Relaxed structures: P42/mnm RuO2(100) on C2/m Ta2Te3(20-1)

8 cells of RuO2(100) on 3 of Ta2Te3(20-1), with [013] along [112]; the film is strained by +0.7% and −3.2% in the plane and +1.9% along its normal. The learned potential PET-MAD placed the film on the substrate, for up to three pairs of terminations. DFT then relaxed up to 6 Å on each side of the interface, with the rest of the substrate held and the rest of the film rigid, and the same atoms of each slab alone.

The interface (96 O, 48 Ru, 24 Ta and 36 Te atoms), relaxed in r2SCAN+rVV10:
204
Lattice="1.7595 10.2702 0 -10.5572 0 0 0 0 40.96" pbc="T T F"
Te -7.037 6.801 6.721
Te -3.518 6.801 6.721
Te 0.001 6.801 6.721
Te -8.802 10.087 7.48
Te -5.283 10.087 7.48
Te -1.764 10.087 7.48
Te -8.797 3.224 7.56
Te -5.278 3.224 7.56
Te -1.759 3.224 7.56
Ta -8.8 5.849 8.668
Ta -5.281 5.849 8.668
Ta -1.762 5.849 8.668
Ta -7.04 8.402 9.017
Ta -3.521 8.402 9.017
Ta -0.002 8.402 9.017
Ta -8.806 1.071 9.388
Ta -5.287 1.071 9.388
Ta -1.767 1.071 9.388
Ta -7.04 3.633 9.701
Ta -3.521 3.633 9.701
Ta -0.002 3.633 9.701
Te -7.037 6.244 10.806
Te -3.518 6.244 10.806
Te 0.001 6.244 10.806
Te -8.803 9.655 10.922
Te -5.284 9.655 10.922
Te -1.765 9.655 10.922
Te -8.798 2.702 11.646
Te -5.279 2.702 11.646
Te -1.76 2.702 11.646
Te -8.798 7.185 14.068
Te -5.279 7.185 14.068
Te -1.759 7.185 14.068
Te -1.745 0.213 14.74
Te -8.799 0.219 14.787
Te -5.291 0.208 14.755
Te -3.556 3.666 14.796
Te 0.037 3.665 14.798
Te -7.03 3.664 14.875
Ta -3.527 6.291 16.008
Ta 0.002 6.311 16.043
Ta -7.052 6.296 16.059
Ta -8.798 8.796 16.318
Ta -5.281 8.784 16.326
Ta -1.75 8.8 16.296
Ta -7.043 1.518 16.649
Ta -3.51 1.528 16.582
Ta -0.008 1.548 16.64
Ta -1.761 4.066 16.844
Ta -8.803 4.04 16.973
Ta -5.266 4.03 17
Te -1.78 6.694 18.133
Te -0.016 10.118 18.146
Te -8.809 6.698 18.193
Te -5.26 6.682 18.162
Te -7.051 10.11 18.218
Te -3.491 10.105 18.164
Te -3.429 3.106 18.835
Te -7.043 3.062 18.944
Te -0.062 3.199 18.867
O -0.998 7.485 21.037
O -9.733 2.285 21.055
O -8.095 4.996 21.105
O -2.856 5.023 21.093
O -6.369 7.535 21.08
O 0.802 10.012 21.052
O -4.677 10.107 21.119
O -4.776 2.408 21.164
Ru -10.192 0.707 22.032
Ru -5.032 0.756 22.047
Ru -8.408 3.306 22.008
Ru -3.241 3.328 21.981
Ru -6.733 5.916 22.038
Ru -1.451 5.892 22.013
Ru 0.339 8.431 22.012
Ru -5.006 8.472 22.03
O -3.301 1.48 22.781
O -1.539 4.033 22.792
O -5.042 6.597 22.817
O 0.241 6.597 22.834
O -3.294 9.163 22.806
O -8.547 1.472 22.878
O -6.797 4.053 22.855
O -8.566 9.167 22.883
O -0.67 1.49 23.397
O -9.456 4.051 23.407
O -2.423 6.622 23.44
O -0.674 9.195 23.406
O -5.942 1.489 23.498
O -4.172 4.056 23.454
O -7.703 6.627 23.47
O -5.949 9.194 23.48
Ru -2.272 0.714 24.248
Ru -0.504 3.272 24.247
Ru -7.544 0.711 24.322
Ru -5.771 3.285 24.301
Ru -9.302 5.83 24.283
Ru -4.016 5.844 24.283
Ru -7.542 8.407 24.317
Ru -2.263 8.414 24.27
O -2.114 2.504 25.114
O -5.621 5.077 25.146
O -0.356 5.059 25.124
O -3.866 7.641 25.137
O -2.113 10.212 25.121
O -7.379 2.507 25.161
O -9.15 7.623 25.154
O -7.388 10.203 25.164
O -10.033 2.504 25.693
O -4.744 2.504 25.722
O -8.268 5.063 25.712
O -2.987 5.07 25.712
O -6.505 7.634 25.727
O -1.23 7.643 25.704
O -4.745 10.202 25.728
O 0.522 10.21 25.691
Ru -10.211 0.728 26.567
Ru -4.913 0.719 26.572
Ru -8.445 3.291 26.57
Ru -3.154 3.288 26.566
Ru -6.679 5.855 26.575
Ru -1.4 5.858 26.565
Ru -4.914 8.421 26.575
Ru 0.352 8.428 26.566
O -8.61 1.509 27.438
O -3.332 1.509 27.438
O -6.851 4.077 27.438
O -1.572 4.077 27.438
O -5.091 6.644 27.438
O 0.188 6.644 27.438
O -8.61 9.212 27.438
O -3.332 9.212 27.438
O -5.973 1.507 27.962
O -0.695 1.507 27.962
O -9.492 4.075 27.962
O -4.214 4.075 27.962
O -7.733 6.642 27.962
O -2.454 6.642 27.962
O -5.973 9.21 27.962
O -0.695 9.21 27.962
Ru -7.546 0.72 28.841
Ru -2.267 0.72 28.841
Ru -5.786 3.288 28.841
Ru -0.508 3.288 28.841
Ru -9.305 5.855 28.841
Ru -4.027 5.855 28.841
Ru -7.546 8.423 28.841
Ru -2.267 8.423 28.841
O -7.374 2.499 29.695
O -2.096 2.499 29.695
O -5.615 5.067 29.695
O -0.336 5.067 29.695
O -9.134 7.635 29.695
O -3.855 7.635 29.695
O -7.374 10.202 29.695
O -2.096 10.202 29.695
O -10.015 2.495 30.262
O -4.736 2.495 30.262
O -8.255 5.063 30.262
O -2.977 5.063 30.262
O -6.496 7.63 30.262
O -1.217 7.63 30.262
O -4.736 10.198 30.262
O 0.542 10.198 30.262
Ru -10.18 0.711 31.125
Ru -4.901 0.711 31.125
Ru -8.42 3.279 31.125
Ru -3.141 3.279 31.125
Ru -6.66 5.846 31.125
Ru -1.382 5.846 31.125
Ru -4.901 8.414 31.125
Ru 0.378 8.414 31.125
O -8.584 1.493 31.98
O -3.305 1.493 31.98
O -6.824 4.061 31.98
O -1.545 4.061 31.98
O -5.064 6.628 31.98
O 0.214 6.628 31.98
O -8.584 9.196 31.98
O -3.305 9.196 31.98
O -5.925 1.484 32.572
O -0.647 1.484 32.572
O -9.444 4.051 32.572
O -4.166 4.051 32.572
O -7.685 6.619 32.572
O -2.406 6.619 32.572
O -5.925 9.187 32.572
O -0.647 9.187 32.572
Ru -7.602 0.763 33.409
Ru -2.324 0.763 33.409
Ru -5.843 3.33 33.409
Ru -0.564 3.33 33.409
Ru -9.362 5.898 33.409
Ru -4.083 5.898 33.409
Ru -7.602 8.466 33.409
Ru -2.324 8.466 33.409
O -7.212 2.38 34.317
O -1.934 2.38 34.317
O -5.453 4.948 34.317
O -0.174 4.948 34.317
O -8.972 7.515 34.317
O -3.693 7.515 34.317
O -7.212 10.083 34.317
O -1.934 10.083 34.317

The strained slab of P42/mnm RuO2(100) alone (96 O and 48 Ru atoms), relaxed in r2SCAN+rVV10:
144
Lattice="1.7595 10.2702 0 -10.5572 0 0 0 0 26.88" pbc="T T F"
O -9.835 2.362 6.805
O -4.556 2.362 6.805
O -8.075 4.93 6.805
O -2.796 4.93 6.805
O -6.316 7.497 6.805
O -1.037 7.498 6.805
O -4.556 10.065 6.805
O 0.722 10.065 6.805
Ru -10.254 0.762 7.742
Ru -4.976 0.761 7.742
Ru -8.495 3.329 7.742
Ru -3.216 3.329 7.742
Ru -6.735 5.897 7.742
Ru -1.456 5.897 7.742
Ru -4.976 8.464 7.742
Ru 0.303 8.464 7.742
O -8.581 1.48 8.58
O -3.302 1.48 8.58
O -6.821 4.048 8.58
O -1.542 4.048 8.58
O -5.062 6.615 8.58
O 0.217 6.615 8.58
O -8.581 9.183 8.58
O -3.302 9.183 8.58
O -5.957 1.5 9.171
O -0.678 1.501 9.17
O -9.476 4.068 9.17
O -4.197 4.068 9.171
O -7.716 6.636 9.17
O -2.437 6.636 9.171
O -5.957 9.203 9.171
O -0.678 9.203 9.171
Ru -7.55 0.716 10.022
Ru -2.271 0.717 10.021
Ru -5.79 3.284 10.022
Ru -0.512 3.284 10.021
Ru -9.309 5.851 10.022
Ru -4.03 5.852 10.022
Ru -7.55 8.419 10.022
Ru -2.271 8.419 10.021
O -7.392 2.507 10.881
O -2.114 2.507 10.881
O -5.633 5.075 10.881
O -0.355 5.075 10.881
O -9.152 7.643 10.881
O -3.873 7.643 10.881
O -7.393 10.21 10.881
O -2.114 10.21 10.881
O -10.035 2.51 11.446
O -4.756 2.51 11.446
O -8.275 5.077 11.446
O -2.996 5.077 11.446
O -6.515 7.644 11.446
O -1.237 7.644 11.446
O -4.756 10.212 11.446
O 0.523 10.212 11.445
Ru -10.208 0.73 12.307
Ru -4.929 0.73 12.307
Ru -8.448 3.297 12.307
Ru -3.17 3.297 12.307
Ru -6.689 5.865 12.307
Ru -1.41 5.865 12.307
Ru -4.929 8.432 12.307
Ru 0.35 8.432 12.307
O -8.619 1.517 13.175
O -3.34 1.517 13.175
O -6.859 4.085 13.175
O -1.581 4.085 13.175
O -5.099 6.652 13.175
O 0.179 6.652 13.175
O -8.619 9.22 13.175
O -3.34 9.22 13.175
O -5.982 1.515 13.699
O -0.703 1.515 13.699
O -9.501 4.082 13.699
O -4.222 4.082 13.699
O -7.741 6.65 13.699
O -2.463 6.65 13.699
O -5.982 9.217 13.699
O -0.703 9.217 13.699
Ru -7.554 0.728 14.578
Ru -2.276 0.728 14.578
Ru -5.795 3.296 14.578
Ru -0.516 3.296 14.578
Ru -9.314 5.863 14.578
Ru -4.035 5.863 14.578
Ru -7.554 8.431 14.578
Ru -2.276 8.431 14.578
O -7.383 2.507 15.432
O -2.104 2.507 15.432
O -5.623 5.075 15.432
O -0.345 5.075 15.432
O -9.142 7.642 15.432
O -3.864 7.642 15.432
O -7.383 10.21 15.432
O -2.104 10.21 15.432
O -10.024 2.503 15.999
O -4.745 2.503 15.999
O -8.264 5.071 15.999
O -2.985 5.071 15.999
O -6.504 7.638 15.999
O -1.226 7.638 15.999
O -4.745 10.206 15.999
O 0.534 10.206 15.999
Ru -10.188 0.719 16.863
Ru -4.909 0.719 16.863
Ru -8.428 3.286 16.863
Ru -3.15 3.286 16.863
Ru -6.669 5.854 16.863
Ru -1.39 5.854 16.863
Ru -4.909 8.421 16.863
Ru 0.369 8.421 16.863
O -8.592 1.501 17.718
O -3.314 1.501 17.718
O -6.832 4.068 17.718
O -1.554 4.068 17.718
O -5.073 6.636 17.718
O 0.206 6.636 17.718
O -8.592 9.203 17.718
O -3.314 9.203 17.718
O -5.934 1.492 18.309
O -0.655 1.492 18.309
O -9.453 4.059 18.309
O -4.174 4.059 18.309
O -7.693 6.627 18.309
O -2.415 6.627 18.309
O -5.934 9.194 18.309
O -0.655 9.194 18.309
Ru -7.611 0.77 19.147
Ru -2.332 0.77 19.147
Ru -5.851 3.338 19.147
Ru -0.573 3.338 19.147
Ru -9.37 5.906 19.147
Ru -4.092 5.906 19.147
Ru -7.611 8.473 19.147
Ru -2.332 8.473 19.147
O -7.221 2.388 20.055
O -1.942 2.388 20.055
O -5.461 4.955 20.055
O -0.183 4.955 20.055
O -8.98 7.523 20.055
O -3.702 7.523 20.055
O -7.221 10.091 20.055
O -1.942 10.091 20.055
